Relaxed structures from a DFT study of Si on In's site in InGaAs2 (P-4m2); In and Ga in alternate (001) planes (the real alloy is mostly random)

They can include metastable forms, forms that only their symmetry keeps from distorting, and reference structures, such as a clean host or a free molecule. Many lattices were held, and may come from another functional. Learned potentials proposed many of the starting structures, and made any amorphous part.

A supercell with the defect (108 As, 54 Ga, 53 In and 1 Si atoms, charge +1), relaxed in r2SCAN:
216
Lattice="12.459 -12.459 0 12.459 12.459 0 0 0 17.7673" pbc="T T T"
In 8.294 -8.291 0.001
In 16.624 -8.291 0.001
In 4.164 -4.163 0
In 12.459 -4.176 0
In 8.307 -4.148 0.001
In 16.611 -4.149 0.001
Si 0 0 0
In 4.122 0.003 0.03
In 8.281 0.003 0
In 12.459 0.002 0
In 16.637 0.003 -0.001
In 20.795 0.003 0.03
In 8.307 4.154 0
In 12.459 4.179 0
In 16.61 4.154 0
In 8.294 8.296 0
As 12.459 -10.544 1.464
As 12.459 10.544 1.466
As 12.459 -6.27 1.601
As 8.304 -6.223 1.61
As 16.614 -6.223 1.61
As 4.171 -2.083 1.604
As 8.308 -2.073 1.608
As 12.459 -2.088 1.602
As 16.609 -2.074 1.607
As 20.747 -2.083 1.604
As 4.17 2.089 1.605
As 8.308 2.079 1.607
As 12.459 2.092 1.602
As 16.61 2.079 1.607
As 20.747 2.089 1.605
As 8.304 6.229 1.61
As 16.613 6.229 1.61
As 12.459 6.274 1.601
Ga 2.091 -2.029 2.921
Ga 22.827 -2.029 2.922
Ga 2.09 2.026 2.922
Ga 22.828 2.026 2.921
Ga 10.383 -6.242 2.956
Ga 14.535 -6.242 2.956
Ga 6.244 -2.081 2.97
Ga 10.386 -2.082 2.96
Ga 14.531 -2.082 2.96
Ga 18.674 -2.081 2.97
Ga 6.244 2.076 2.97
Ga 10.386 2.077 2.96
Ga 14.532 2.078 2.96
Ga 18.674 2.076 2.97
Ga 6.23 6.227 2.964
Ga 10.383 6.238 2.955
Ga 14.535 6.238 2.955
Ga 18.688 6.227 2.964
As 10.406 -8.344 4.274
As 14.511 -8.343 4.275
As 6.228 -4.156 4.318
As 10.383 -4.164 4.313
As 14.535 -4.164 4.313
As 18.689 -4.156 4.318
As 2.076 -0.001 4.319
As 6.234 -0.001 4.317
As 10.384 -0.001 4.313
As 14.533 -0.001 4.313
As 18.683 -0.002 4.317
As 22.841 -0.001 4.319
As 6.228 4.153 4.318
As 10.383 4.162 4.312
As 14.535 4.162 4.312
As 18.689 4.153 4.318
As 10.407 8.341 4.273
As 14.511 8.341 4.273
In 12.459 -12.456 5.931
In 8.324 -8.318 5.9
In 12.459 -8.31 5.915
In 16.593 -8.318 5.9
In 8.307 -4.154 5.926
In 12.459 -4.152 5.923
In 16.611 -4.154 5.926
In 4.134 -4.136 5.9
In 4.163 0.003 5.928
In 8.311 0.003 5.927
In 12.459 0.003 5.924
In 16.606 0.003 5.927
In 20.753 0.003 5.928
In 8.307 4.159 5.925
In 12.459 4.157 5.922
In 16.61 4.159 5.925
In 8.325 8.323 5.9
In 12.459 8.316 5.914
As 12.459 -10.379 7.531
As 8.31 -6.24 7.52
As 12.459 -6.234 7.526
As 16.608 -6.24 7.52
As 4.148 -2.075 7.529
As 8.304 -2.076 7.533
As 12.459 -2.075 7.531
As 16.614 -2.076 7.533
As 20.769 -2.075 7.529
As 4.148 2.081 7.529
As 8.303 2.082 7.532
As 12.459 2.081 7.53
As 16.614 2.082 7.532
As 20.769 2.081 7.529
As 8.31 6.244 7.52
As 12.459 6.24 7.524
As 16.608 6.245 7.52
As 12.459 10.384 7.53
Ga 10.381 -6.235 8.881
Ga 14.537 -6.235 8.881
Ga 6.226 -2.081 8.886
Ga 10.382 -2.079 8.884
Ga 14.536 -2.08 8.884
Ga 18.692 -2.081 8.886
Ga 2.075 2.073 8.884
Ga 6.226 2.076 8.886
Ga 10.382 2.074 8.883
Ga 14.536 2.074 8.884
Ga 18.692 2.076 8.886
Ga 22.843 2.073 8.884
Ga 6.23 6.226 8.884
Ga 10.381 6.23 8.88
Ga 14.537 6.23 8.88
Ga 18.688 6.227 8.884
Ga 10.383 10.381 8.883
Ga 14.534 10.381 8.883
As 10.381 -8.312 10.24
As 14.537 -8.312 10.24
As 6.217 -4.15 10.249
As 10.38 -4.157 10.236
As 14.538 -4.156 10.236
As 18.701 -4.151 10.249
As 2.076 -0.002 10.238
As 6.221 -0.001 10.244
As 10.38 -0.002 10.239
As 14.537 -0.002 10.238
As 18.697 -0.002 10.244
As 22.841 -0.002 10.238
As 6.216 4.147 10.249
As 18.701 4.147 10.249
As 10.38 4.153 10.236
As 14.538 4.153 10.236
As 10.381 8.308 10.239
As 14.537 8.308 10.239
In 12.459 -8.292 11.84
In 8.302 -4.148 11.843
In 12.459 -4.144 11.841
In 16.615 -4.149 11.843
In 0 0.002 11.838
In 8.303 0.002 11.845
In 12.459 0.002 11.844
In 16.614 0.002 11.845
In 12.459 4.149 11.84
In 8.302 4.153 11.842
In 16.615 4.153 11.842
In 12.459 8.297 11.839
In 8.32 -8.322 11.868
In 4.138 -4.133 11.867
In 20.78 -4.133 11.867
In 4.145 0.003 11.853
In 20.773 0.003 11.853
In 4.138 4.137 11.868
As 12.459 -10.379 13.449
As 12.459 10.383 13.449
As 8.305 -6.227 13.451
As 12.459 -6.221 13.451
As 16.613 -6.227 13.451
As 8.295 -2.073 13.457
As 12.459 -2.072 13.455
As 16.622 -2.073 13.456
As 4.117 -2.049 13.494
As 20.8 -2.049 13.494
As 4.115 2.055 13.495
As 8.295 2.078 13.456
As 12.459 2.076 13.455
As 16.623 2.078 13.456
As 20.802 2.055 13.495
As 8.304 6.232 13.451
As 12.459 6.226 13.45
As 16.613 6.232 13.451
Ga 10.431 -10.37 14.846
Ga 14.486 -10.37 14.846
Ga 10.381 -6.217 14.798
Ga 14.537 -6.217 14.798
Ga 6.218 -2.079 14.812
Ga 10.379 -2.076 14.807
Ga 14.539 -2.076 14.807
Ga 18.699 -2.079 14.812
Ga 6.217 2.073 14.812
Ga 10.378 2.07 14.807
Ga 14.539 2.069 14.807
Ga 18.7 2.073 14.811
Ga 6.229 6.226 14.804
Ga 10.381 6.211 14.796
Ga 14.537 6.212 14.796
Ga 18.688 6.226 14.804
Ga 10.43 10.366 14.845
Ga 14.487 10.365 14.845
As 10.373 -8.289 16.165
As 14.544 -8.289 16.165
As 6.233 -4.157 16.158
As 10.382 -4.152 16.162
As 14.536 -4.152 16.162
As 18.685 -4.157 16.158
As 6.185 -0.002 16.167
As 10.369 -0.002 16.166
As 14.549 -0.002 16.166
As 18.733 -0.002 16.167
As 10.382 4.148 16.16
As 14.535 4.148 16.16
As 6.232 4.153 16.158
As 18.685 4.153 16.158
As 10.374 8.285 16.163
As 14.544 8.285 16.163
As 1.915 -0.002 16.302
As 23.003 -0.002 16.302
In 12.459 -8.334 17.739
In 12.459 8.336 17.738
